Relaxed structures from a DFT study of randomly placed interstitial H atoms in W (Im-3m); 12.0 per 100 lattice sites

They can include metastable forms, forms that only their symmetry keeps from distorting, and reference structures, such as a clean host or a free molecule. Many lattices were held, and may come from another functional. Learned potentials proposed many of the starting structures, and made any amorphous part.

A periodic cell (24 H and 200 W atoms), relaxed in PBEsol with the lattice free:
224
Lattice="-3.1687 -6.3242 -12.6603 3.1711 -12.6524 6.3315 -14.2695 -1.5808 4.7501" pbc="T T T"
W -3.177 -6.33 -12.648
W -4.774 -7.91 -11.078
W -6.34 -9.478 -9.501
W -3.194 -9.49 -9.501
W -3.198 -6.391 -9.516
W -6.353 -6.329 -9.502
H -3.178 -4.751 -8.665
W -1.602 -14.222 -7.914
W -1.617 -11.066 -7.913
W -7.901 -11.044 -7.909
W -4.759 -11.048 -7.917
H -10.292 -9.485 -7.911
W -11.127 -7.851 -7.905
W -7.922 -7.891 -7.915
W -4.781 -7.911 -7.92
W -1.605 -7.904 -7.907
W -4.843 -4.753 -7.891
W -14.264 -7.941 -7.844
W -3.222 -6.335 -6.387
W -6.32 -15.822 -6.336
W -3.174 -15.821 -6.333
W -12.72 -12.641 -6.325
W -9.478 -12.633 -6.329
W -6.316 -12.626 -6.33
W -3.172 -12.637 -6.332
W -15.879 -9.493 -6.327
W -12.692 -9.481 -6.32
W -9.46 -9.475 -6.271
W -6.332 -9.474 -6.335
W -3.186 -9.481 -6.339
W -12.684 -6.328 -6.304
W -9.5 -6.336 -6.317
W -6.356 -6.332 -6.322
W -7.89 -17.442 -4.822
W -4.751 -17.404 -4.753
W -1.606 -17.406 -4.75
W -14.29 -14.229 -4.75
W -11.12 -14.242 -4.815
W -7.884 -14.223 -4.792
W -4.746 -14.234 -4.768
W -1.615 -14.24 -4.758
W -14.369 -11.06 -4.778
W -11.02 -11.067 -4.791
W -7.873 -11.056 -4.765
W -4.746 -11.052 -4.759
W -1.605 -11.068 -4.757
W -4.761 -7.904 -4.754
H -2.402 -6.309 -4.753
W -1.572 -7.95 -4.745
W -14.285 -7.921 -4.747
W -11.093 -7.908 -4.747
W -7.903 -7.894 -4.742
W -7.917 -4.753 -4.741
W -4.777 -4.743 -4.75
W -1.559 -4.683 -4.744
H -12.689 -11.048 -4.032
W -9.518 -15.779 -3.284
W -6.322 -18.987 -3.169
W -9.453 -18.942 -3.173
H -7.902 -16.636 -3.16
W -12.714 -15.818 -3.185
W -6.267 -15.792 -3.175
W -3.181 -15.819 -3.176
W -0.025 -15.783 -3.204
H -11.104 -13.353 -3.186
W -12.809 -12.679 -3.16
W -9.397 -12.684 -3.201
W -6.299 -12.661 -3.198
W -0.042 -12.726 -3.174
W -3.201 -12.649 -3.233
W -6.311 -9.472 -3.183
W -3.175 -9.475 -3.17
W -12.702 -9.427 -3.151
W -9.491 -9.445 -3.186
W -0.039 -9.428 -3.163
W -12.716 -6.325 -3.226
W -9.49 -6.332 -3.168
W -6.341 -6.32 -3.158
W -6.335 -3.171 -3.154
W -3.245 -3.162 -3.193
W -15.797 -6.324 -3.121
W -3.213 -6.316 -3.105
H -1.604 -3.145 -2.379
H -9.502 -11.079 -2.291
H -12.698 -18.215 -1.57
W -14.341 -17.363 -1.579
W -11.059 -17.402 -1.569
W -4.764 -17.404 -1.576
H -10.172 -15.793 -1.58
W -4.742 -14.252 -1.585
W -1.578 -14.316 -1.57
W -14.304 -14.248 -1.578
W -7.89 -14.243 -1.588
H -2.374 -12.663 -1.593
W -14.321 -11.07 -1.58
W -11.203 -11.087 -1.577
W -7.765 -11.068 -1.641
W -4.723 -11.063 -1.593
W -1.57 -11.012 -1.58
W -11.073 -7.962 -1.589
W -14.286 -7.905 -1.582
W -7.894 -7.906 -1.588
W -4.75 -7.902 -1.579
W -1.598 -7.891 -1.574
H -11.888 -6.321 -1.591
W -14.267 -4.729 -1.572
W -11.047 -4.691 -1.578
W -7.905 -4.744 -1.584
W -4.766 -4.734 -1.574
W -7.902 -17.428 -1.499
W -11.144 -14.22 -1.54
W -1.595 -4.784 -1.549
W -1.592 -1.514 -1.547
W -12.718 -12.662 -0.058
W -6.325 -12.685 -0.074
W -12.739 -9.474 -0.062
W -12.703 -15.823 0.013
W -6.321 -15.827 0.008
W -3.179 -15.828 0.01
W -0.012 -15.827 0.019
W -9.517 -12.739 -0.015
W -0.006 -12.668 0.017
H -8.665 -11.103 -0.022
W -9.54 -9.494 -0.044
W -6.299 -9.478 -0.016
W -3.168 -9.483 -0.006
W -0.007 -9.519 -0.034
W -9.492 -6.252 -0.02
W -6.334 -6.31 -0.003
W -3.192 -6.307 -0.001
W -0.008 -6.301 0.006
W -9.484 -3.161 0.002
W -6.336 -3.158 -0.003
W -3.184 -3.153 0.002
W -0.006 -3.151 0.01
W -12.689 -19.02 0.077
W -9.452 -15.83 0.101
W -3.185 -12.661 0.054
W -12.717 -6.316 0.054
H -9.496 -7.894 0.832
W -11.109 -14.221 1.53
W -11.155 -11.153 1.548
W -1.655 -7.829 1.524
W -11.108 -17.4 1.578
W -7.891 -17.414 1.603
W -4.723 -14.303 1.599
W -7.906 -14.238 1.599
W -1.594 -14.234 1.586
W 1.574 -14.228 1.583
H -13.511 -12.667 1.618
H -5.555 -12.665 1.597
W -7.801 -11.072 1.619
W -1.589 -11.089 1.58
W 1.593 -11.087 1.597
W -4.711 -11.024 1.578
H -11.916 -9.499 1.593
H -0.018 -8.683 1.611
W -14.287 -7.888 1.608
W -7.821 -7.94 1.563
W -4.739 -7.892 1.581
W -11.157 -7.828 1.62
W -14.212 -4.718 1.576
W -11.102 -4.723 1.586
W -7.919 -4.738 1.584
W -4.746 -4.729 1.569
W -1.598 -4.725 1.581
W -7.92 -1.592 1.584
W -4.753 -1.575 1.575
H -9.504 -11.083 2.349
W -6.305 -9.53 3.141
W -6.302 -3.151 3.106
W -12.751 -15.859 3.185
W -9.432 -15.855 3.172
W -6.314 -15.821 3.174
H -11.093 -15.068 3.165
W -9.491 -12.721 3.211
W -3.159 -12.667 3.182
W -0.008 -12.67 3.167
W 0.057 -9.569 3.228
W -3.209 -9.52 3.178
W -9.518 -9.445 3.21
H -1.564 -8.691 3.155
H -7.924 -7.052 3.167
W -12.712 -6.302 3.192
W -9.597 -6.263 3.177
W -6.253 -6.27 3.167
W -3.167 -6.286 3.165
W -0.003 -6.301 3.173
W -12.692 -3.156 3.175
W -9.508 -3.155 3.16
W -12.663 -12.669 3.251
W -6.349 -12.676 3.256
W -12.719 -9.483 3.254
W -4.671 -7.863 4.749
W -11.095 -14.223 4.815
W -7.914 -14.245 4.772
W -4.74 -14.246 4.759
W -1.583 -14.23 4.752
W -11.1 -11.07 4.765
W -7.931 -11.076 4.771
W -4.737 -11.094 4.754
W -1.581 -11.09 4.762
W 1.588 -11.085 4.761
H -6.338 -8.638 4.755
W -11.114 -7.879 4.76
W -8.004 -7.889 4.814
W -1.579 -7.86 4.799
W -7.96 -4.787 4.763
W -11.121 -4.721 4.752
W -9.504 -15.819 6.325
W -6.336 -12.665 6.336
W -3.157 -12.669 6.326
W -9.512 -12.649 6.34
W -0.006 -12.65 6.338
W -9.533 -9.501 6.336
W -12.635 -9.45 6.34
W -12.712 -6.319 6.332
W -6.326 -9.527 6.367
W -7.919 -14.273 7.857
W -11.104 -14.246 7.909
W -11.115 -11.068 7.909
W -7.936 -11.073 7.897
W -9.591 -12.654 9.421
H -7.928 -13.439 9.497

A periodic cell (24 H and 200 W atoms), relaxed in PBEsol with the lattice free:
224
Lattice="-0.0016 -6.325 -12.6599 -12.6659 -6.3323 3.167 -6.3379 12.6709 -6.3413" pbc="T T T"
W -7.887 4.732 -17.32
W -15.794 -0.003 -15.787
W -6.401 0.002 -15.795
H -11.106 0.783 -15.812
W -12.687 3.171 -15.82
W -9.494 3.167 -15.803
W -6.321 3.164 -15.812
W -6.33 6.357 -15.819
H -9.513 -1.588 -14.999
W -7.953 4.759 -14.29
W -17.414 -1.574 -14.229
W -14.264 -1.579 -14.234
W -11.159 -1.579 -14.203
W -7.861 -1.59 -14.195
W -4.759 -1.582 -14.221
W -17.406 1.605 -14.232
W -14.25 1.598 -14.234
W -11.09 1.619 -14.171
W -7.925 1.592 -14.224
W -4.759 1.579 -14.243
W -11.09 4.756 -14.238
W -6.335 -6.303 -12.658
W -9.496 -3.172 -12.652
W -6.328 -3.166 -12.65
W -15.84 -3.15 -12.65
W -15.844 0.021 -12.668
W -12.681 0.024 -12.664
W -9.504 0.006 -12.656
W -6.341 -0.007 -12.656
W -3.177 0.004 -12.661
W -6.304 3.099 -12.676
W -15.843 3.163 -12.668
W -12.669 3.173 -12.662
W -9.501 3.174 -12.655
H -7.101 4.748 -12.671
W -9.515 6.353 -12.665
W -6.308 6.408 -12.686
W -15.797 -6.312 -12.608
W -12.728 -6.323 -12.609
W -9.423 -6.322 -12.627
W -0.032 -6.254 -12.614
W -12.67 -3.158 -12.648
W -3.18 -3.158 -12.647
W -7.888 7.938 -11.157
W -11.067 -7.89 -11.057
W -7.906 -7.898 -11.057
H -3.176 -7.089 -11.077
W -14.247 -4.744 -11.073
W -11.078 -4.739 -11.085
W -7.901 -4.742 -11.079
W -4.762 -4.731 -11.069
W -1.601 -4.73 -11.062
W -17.414 -1.559 -11.094
W -11.091 -1.564 -11.086
W -7.92 -1.58 -11.077
W -4.761 -1.587 -11.075
W -1.657 -1.551 -11.074
W -14.253 -1.53 -11.145
W -4.78 1.504 -11.076
W -17.404 1.599 -11.087
W -14.257 1.599 -11.086
W -11.091 1.591 -11.079
W -7.932 1.581 -11.078
H -3.989 3.173 -11.073
W -11.096 4.733 -11.091
W -4.766 4.841 -11.087
W -14.263 -7.899 -11.036
W -4.814 -7.906 -10.99
W -14.25 4.703 -11.032
W -7.949 4.755 -11.04
W -15.865 -3.19 -9.558
W -9.494 -3.192 -9.561
W -6.307 3.163 -9.566
W -12.676 -9.522 -9.528
W -9.511 -9.496 -9.491
W -12.666 -6.324 -9.497
W -9.485 -6.318 -9.499
W -6.331 -6.309 -9.476
W -12.613 -3.201 -9.504
W -6.33 -3.156 -9.498
W -3.177 -3.151 -9.487
H -14.24 -2.344 -9.5
W -15.838 0.026 -9.509
W -12.679 0.033 -9.521
W -9.509 0.012 -9.53
W -6.337 -0.002 -9.506
W -3.176 0.006 -9.492
W -15.842 3.16 -9.497
W -12.671 3.157 -9.496
W -9.51 3.159 -9.507
W -12.722 6.328 -9.527
W -9.5 6.284 -9.537
W -6.334 6.343 -9.511
H -8.702 7.939 -9.512
W -6.335 9.504 -9.524
W -3.178 -6.277 -9.416
H -11.108 6.346 -8.642
W -7.902 -7.947 -7.97
W -11.16 -1.499 -7.98
H -12.672 -8.677 -7.903
W -11.022 -7.883 -7.929
W -14.259 -4.768 -7.912
W -11.094 -4.754 -7.93
W -7.889 -4.744 -7.932
W -4.743 -4.722 -7.904
W -1.586 -4.735 -7.904
H -9.524 -2.361 -7.914
W -7.864 -1.551 -7.926
W -4.756 -1.579 -7.92
W -1.592 -1.583 -7.917
W -14.254 -1.518 -7.86
W -7.957 1.523 -7.927
W -17.413 1.607 -7.924
W -14.257 1.596 -7.921
W -11.092 1.588 -7.92
W -4.756 1.566 -7.921
H -7.137 3.163 -7.936
W -17.425 4.738 -7.927
W -14.255 4.725 -7.914
W -11.092 4.67 -7.887
W -7.953 4.811 -7.913
W -4.767 4.766 -7.942
W -7.886 7.918 -7.866
W -4.76 7.919 -7.945
W -11.093 8.006 -7.898
W -9.553 -6.33 -6.39
H -11.077 -2.398 -6.366
W -3.176 -0.011 -6.351
W -3.171 3.196 -6.422
W -15.826 6.327 -6.353
W -12.685 6.267 -6.358
W -12.674 -9.52 -6.269
H -7.904 -7.123 -6.324
W -12.676 -6.337 -6.332
W -6.265 -6.296 -6.328
W -15.807 -3.162 -6.289
W -12.736 -3.198 -6.35
W -9.425 -3.22 -6.286
W -6.323 -3.147 -6.337
W -3.172 -3.148 -6.331
W -15.847 0.024 -6.337
W -12.684 0.035 -6.331
W -9.498 0.013 -6.332
W -6.332 0.003 -6.34
W -15.836 3.159 -6.344
W -12.675 3.156 -6.331
W -9.499 3.156 -6.332
W -6.304 3.164 -6.296
W -9.498 6.331 -6.332
W -6.335 6.33 -6.342
W -9.428 9.486 -6.347
W -6.294 9.457 -6.338
H -7.155 11.091 -6.343
H -12.678 7.916 -5.521
W -11.087 -7.929 -4.751
W -11.154 -4.74 -4.751
W -4.746 -4.726 -4.756
W -14.254 -1.557 -4.766
W -7.909 -1.567 -4.759
W -4.762 -1.566 -4.765
W -1.582 -1.59 -4.768
W -1.551 1.473 -4.765
W -14.257 1.609 -4.764
W -11.078 1.602 -4.775
W -7.913 1.58 -4.769
W -4.799 1.553 -4.753
H -3.154 2.395 -4.756
W -17.412 4.681 -4.803
W -14.269 4.74 -4.761
W -11.089 4.745 -4.765
W -7.897 4.742 -4.772
W -4.745 4.697 -4.778
W -11.007 7.95 -4.779
W -4.738 7.973 -4.776
H -9.488 -5.537 -4.735
W -14.266 -4.775 -4.747
W -7.834 -4.713 -4.737
W -11.075 -1.533 -4.733
W -14.32 7.91 -4.719
W -7.89 7.922 -4.746
H -17.417 6.323 -3.99
H -4.76 6.33 -3.95
W -12.665 -3.155 -3.273
W -12.659 -9.487 -3.172
W -12.661 -6.356 -3.181
W -9.487 -3.164 -3.183
W -6.339 -3.15 -3.172
W -3.206 -3.097 -3.186
W -15.906 0.018 -3.228
W -12.613 0.036 -3.223
W -9.478 0.02 -3.186
W -6.35 0.013 -3.174
W -3.181 0.009 -3.176
W -9.486 3.119 -3.211
W -15.83 3.175 -3.174
W -12.673 3.175 -3.183
W -6.334 3.166 -3.164
W -12.743 6.29 -3.167
W -9.432 6.354 -3.203
W -9.496 -6.38 -3.113
W -3.186 3.198 -3.086
H -14.261 0.037 -2.424
W -11.074 -1.565 -1.669
W -1.605 -1.58 -1.665
W -11.079 -4.816 -1.625
W -7.929 -4.758 -1.6
H -13.409 -3.198 -1.583
W -14.267 -1.571 -1.556
W -7.93 -1.561 -1.607
W -4.767 -1.528 -1.647
W -7.915 1.594 -1.589
W -4.767 1.592 -1.589
W -1.6 1.575 -1.593
W -14.255 1.658 -1.557
W -11.087 1.657 -1.618
H -11.096 -3.175 -0.783
H -11.08 0.033 -0.753
W -3.171 0.055 -0.065
W -12.659 -6.333 -0.001
W -9.433 -3.152 0.015
W -6.414 -3.119 -0.042
H -4.736 -2.339 0.007
W -12.708 -3.149 0.123
W -11.065 -4.701 1.554

A periodic cell (24 H and 200 W atoms), relaxed in PBEsol with the lattice free:
224
Lattice="0.001 12.6652 6.336 -0.0003 6.3353 -12.6775 -15.8195 -0.0008 -0.0007" pbc="T T T"
W -7.939 7.92 -11.162
H -12.621 5.63 -11.095
W -14.276 7.872 -11.097
W -11.054 7.868 -11.059
W -4.765 7.942 -11.134
W -1.57 7.944 -11.12
H -13.404 9.498 -11.082
H -11.086 9.526 -10.318
W -6.292 9.596 -9.552
W -3.16 9.581 -9.571
W -6.298 6.241 -9.538
W -9.477 6.31 -9.516
W -0.017 6.338 -9.498
W -3.16 6.393 -9.52
H -7.058 7.921 -9.534
W -9.432 9.535 -9.495
W -0.026 9.512 -9.514
W -12.683 12.608 -9.511
W -12.656 6.363 -9.411
W -12.686 9.511 -9.387
H -3.168 4.729 -8.708
H -3.185 8.006 -8.642
W -14.254 11.078 -7.988
W -7.882 11.128 -8.009
W -4.739 11.156 -7.966
W -11.058 4.747 -7.908
W -7.915 4.673 -7.946
W -4.823 4.721 -7.88
W -14.237 4.76 -7.896
W -1.516 4.754 -7.868
W -4.853 7.835 -7.914
W -14.309 7.916 -7.925
W -10.988 7.912 -7.928
W -1.52 7.918 -7.888
W -7.932 7.981 -7.907
W -11.053 11.104 -7.918
W -1.598 11.072 -7.938
W -14.245 14.221 -7.945
W -7.893 14.248 -7.94
W -4.751 14.216 -7.873
W -1.637 14.156 -7.945
W -11.02 14.286 -7.917
H -4.703 9.501 -7.183
H -7.927 6.319 -7.122
H -12.644 7.918 -7.105
W -3.157 6.375 -6.368
W -15.809 15.781 -6.425
W -12.669 15.836 -6.37
W -6.327 15.812 -6.362
W -3.172 15.819 -6.371
W -9.408 18.958 -6.358
W -15.814 3.164 -6.311
W -12.646 3.171 -6.32
W -15.808 6.326 -6.301
W -12.665 6.277 -6.277
W -9.565 6.32 -6.288
W -6.281 6.317 -6.283
W -9.56 9.493 -6.314
W -6.324 9.493 -6.286
W -3.1 9.513 -6.283
W -0.023 9.451 -6.304
W -12.653 9.554 -6.278
H -7.937 10.377 -6.342
H -15.024 11.078 -6.317
W -12.738 12.637 -6.336
W -9.408 12.634 -6.337
W -3.167 12.646 -6.329
W -6.32 12.661 -6.334
W -0.046 12.706 -6.339
H -11.08 13.371 -6.317
W -9.443 15.827 -6.344
W -3.166 3.176 -6.248
W -7.917 4.664 -4.766
W -14.293 14.247 -4.774
W -4.754 14.223 -4.765
W -1.593 14.228 -4.761
H -15.804 16.501 -4.764
W -7.9 17.392 -4.762
W -4.823 17.36 -4.794
W -1.554 17.424 -4.788
H -3.192 18.216 -4.801
W -14.239 4.748 -4.731
W -11.077 4.731 -4.735
W -4.811 4.704 -4.724
W -1.516 4.726 -4.725
H -3.17 5.535 -4.746
W -14.24 7.918 -4.718
W -11.08 7.921 -4.718
W -4.742 7.921 -4.719
W -1.573 7.914 -4.717
W -7.915 7.983 -4.744
W -14.228 11.087 -4.66
W -11.062 11.094 -4.722
W -7.897 11.118 -4.657
W -4.74 11.089 -4.727
W -1.585 11.083 -4.723
W -7.893 14.243 -4.749
W -10.991 14.29 -4.723
W -14.236 17.425 -4.748
W -11.007 17.372 -4.749
H -7.91 6.324 -3.968
H -12.648 14.254 -3.953
W -3.165 15.78 -3.283
W -12.655 3.183 -3.172
W -9.489 3.166 -3.173
W -6.34 3.152 -3.155
W -3.168 3.163 -3.154
W -0.002 3.174 -3.154
W -15.816 6.338 -3.154
W -12.662 6.336 -3.152
W -9.494 9.5 -3.157
W -3.16 9.508 -3.152
W -6.321 12.655 -3.156
W -3.165 12.653 -3.171
W -0.003 12.652 -3.153
W -9.472 15.821 -3.159
W -6.322 15.791 -3.179
W -9.553 6.331 -3.131
W -6.27 6.335 -3.126
W -3.158 6.366 -3.102
W -12.65 9.494 -3.143
W -6.315 9.501 -3.145
W -0.002 9.495 -3.149
W -12.642 12.606 -3.122
W -9.483 12.667 -3.149
W -0.011 15.798 -3.076
W -12.655 15.899 -3.118
W -11.059 1.612 -1.664
W -14.264 1.606 -1.596
W -7.909 1.58 -1.596
W -4.761 1.595 -1.605
W -1.586 1.612 -1.599
W -7.912 4.741 -1.589
W -4.743 4.745 -1.585
W -14.244 4.76 -1.586
W -11.075 4.756 -1.594
W -1.578 4.758 -1.586
W -14.241 7.919 -1.58
W -11.078 7.922 -1.585
W -7.899 7.928 -1.585
W -4.738 7.933 -1.577
W -1.577 7.93 -1.573
W -14.24 11.065 -1.57
W -11.052 11.07 -1.579
W -7.901 11.085 -1.575
W -4.742 11.082 -1.577
W -1.59 11.077 -1.578
W -7.908 14.235 -1.58
W -4.798 14.21 -1.577
W -1.534 14.212 -1.568
W -14.235 14.272 -1.619
W -11.06 14.252 -1.572
H -3.168 15.083 -1.583
W -3.184 0.057 -0.084
W -12.638 3.175 -0.086
W -0.016 0.017 -0.029
H -11.061 0.761 -0.028
W -9.474 3.181 -0.025
W -6.327 3.174 -0.015
W -3.169 3.179 -0.015
W -0.015 3.175 -0.017
W -12.659 6.338 -0.016
W -9.476 6.341 -0.025
W -6.33 6.336 -0.021
W -3.157 6.339 -0.019
W -0.009 6.342 -0.015
W -12.655 9.493 -0.003
W -9.468 9.5 -0.023
W -6.325 9.509 -0.007
W -3.161 9.511 -0.003
W -0.003 9.498 -0.01
W -12.58 12.634 0.002
W -0.062 12.624 0.006
W -9.473 12.668 -0.009
W -6.332 12.657 0.008
W -3.174 12.658 0.011
H -14.229 13.429 0.009
W -9.496 15.814 0.003
W -6.337 15.8 0.01
W -11.065 4.828 1.527
W -7.908 4.767 1.544
W -4.743 4.773 1.538
W -11.031 7.924 1.502
W -4.743 7.897 1.507
W -11.021 11.073 1.516
W -14.278 4.795 1.557
W -1.581 4.759 1.555
W -14.252 7.905 1.552
W -7.9 7.919 1.557
W -1.585 7.914 1.568
W -14.251 11.085 1.571
W -7.902 11.086 1.572
W -4.746 11.092 1.575
W -1.59 11.088 1.581
W -11.065 14.246 1.579
W -7.911 14.231 1.583
W -4.756 14.235 1.588
W -1.584 14.249 1.592
W -14.243 14.287 1.635
W -9.476 6.34 3.147
W -3.168 6.334 3.132
W -6.33 6.358 3.13
H -11.846 7.904 3.143
W -15.799 9.494 3.087
W -12.738 9.506 3.145
W -9.464 9.501 3.148
W -3.115 9.539 3.145
W -12.689 12.725 3.147
W -0.021 6.336 3.15
H -4.744 8.703 3.164
W -6.387 9.531 3.151
H -11.82 11.106 3.165
W -9.474 12.668 3.157
W -6.329 12.665 3.162
W -3.181 12.688 3.155
W -0.015 12.671 3.151
H -0.92 9.496 4.667
W -14.263 11.09 4.742
W -7.894 11.079 4.741
W -4.756 11.086 4.748
W -1.618 11.179 4.741
W -11.021 11.055 4.804
W -12.73 12.666 6.22
W -6.323 12.663 6.317
